Relaxed surfaces of Sb2TeSe2 (R3m)

Miller indices refer to the conventional cell with roughly a = 4.1 Å, c = 30.3 Å. A slab's termination, or an adsorbate's site, needn't be the most stable one. Unless it was free, the lattice is the bulk crystal's, which may come from another functional.

A (0001) slab (4 Sb, 4 Se and 2 Te atoms), relaxed in r2SCAN+rVV10 with the first 4 atoms held:
10
Lattice="4.1161 0 0 -2.058 3.5646 0 0 0 31.1081" pbc="T T F"
Sb 0 0 12.311
Te 2.058 1.188 14.075
Se 0 2.376 17.033
Sb 0 0 18.536
Se 0 0 7.163
Sb 2.058 1.188 8.647
Se 0 2.376 10.488
Se 2.058 1.188 20.366
Sb 0 2.376 22.196
Te 0 0 23.961

A (11-20) slab (12 Sb, 12 Se and 6 Te atoms), relaxed in r2SCAN+rVV10 with the first 10 atoms held:
30
Lattice="7.1292 0 0 2.3764 9.8929 0 0 0 24.5701" pbc="T T F"
Sb 7.129 0.035 11.256
Te 4.753 1.799 11.256
Se 2.376 4.757 11.256
Sb 7.129 6.26 11.256
Se 4.753 8.072 11.256
Sb 3.565 0.035 13.314
Te 1.188 1.799 13.314
Se 5.941 4.757 13.314
Sb 3.565 6.26 13.314
Se 8.317 8.072 13.314
Te 4.608 1.521 6.9
Sb 9.316 9.847 7.049
Se 2.578 4.728 7.194
Sb 7.524 6.068 7.188
Se 4.846 8.003 7.157
Se 8.432 8.037 8.832
Sb 3.845 6.313 8.95
Sb 5.823 9.814 8.948
Te 1.085 1.643 8.983
Se 6.177 4.746 9.051
Se 2.612 4.746 15.519
Te 4.65 1.643 15.588
Sb 7.41 6.313 15.62
Sb 9.388 9.814 15.622
Se 4.868 8.037 15.738
Se 6.142 4.728 17.376
Sb 3.959 6.068 17.382
Se 8.41 8.003 17.413
Sb 5.752 9.847 17.521
Te 1.043 1.521 17.67

A (0 1 -1 11) slab (12 Sb, 12 Se and 6 Te atoms), relaxed in r2SCAN+rVV10 with the first 13 atoms held:
30
Lattice="4.1161 0 0 2.058 16.3921 0 0 0 27.6978" pbc="T T F"
Se 4.116 9.128 11.443
Sb 2.058 10.982 11.924
Te 4.116 3.553 11.953
Se 4.116 13.023 12.651
Sb 2.058 15.091 13.415
Se 2.058 6.285 13.594
Te 2.058 0.711 14.104
Sb 4.116 8.14 14.075
Se 2.058 10.181 14.803
Sb 4.116 12.249 15.566
Se 4.116 3.443 15.745
Sb 2.058 5.297 16.226
Te 2.058 14.261 16.255
Se 4.116 14.684 7.233
Sb 4.116 0.264 7.818
Se 2.058 2.181 8.402
Sb 4.116 4.688 9.292
Se 2.058 11.809 9.255
Sb 4.116 13.661 9.632
Te 2.058 6.574 9.77
Se 2.058 15.842 10.348
Sb 2.058 1.571 11.133
Se 4.116 7.339 17.133
Se 2.058 0.667 17.707
Sb 2.058 9.552 17.879
Sb 4.116 2.308 18.18
Te 4.116 11.554 18.472
Se 2.058 4.552 18.991
Sb 4.116 6.418 19.636
Te 2.058 8.526 20.506

A (01-18) slab (12 Sb, 12 Se and 6 Te atoms), relaxed in r2SCAN+rVV10 with the first 10 atoms held:
30
Lattice="4.1161 0 0 0 13.7196 0 0 0 28.5097" pbc="T T F"
Se 0 12.758 12.281
Sb 2.058 0.945 12.465
Se 0 3.075 12.864
Sb 2.058 5.237 13.293
Te 0 7.332 13.659
Se 2.058 10.288 14.851
Sb 0 12.195 15.035
Se 2.058 0.605 15.434
Sb 0 2.767 15.864
Te 2.058 4.862 16.229
Se 0 3.761 7.233
Sb 2.058 5.78 7.468
Se 0 7.797 7.743
Sb 2.058 10.442 8.081
Te 0 12.375 8.302
Se 2.058 1.323 9.698
Sb 0 3.215 9.798
Se 2.058 5.441 10.088
Sb 0 7.694 10.491
Te 2.058 9.783 10.878
Se 0 7.73 17.532
Sb 2.058 9.64 17.81
Se 0 11.805 18.263
Sb 2.058 0.426 18.519
Te 0 2.478 18.842
Se 2.058 5.284 19.844
Sb 0 6.98 20.084
Se 2.058 9.363 20.527
Sb 0 11.403 20.873
Te 2.058 13.581 21.321
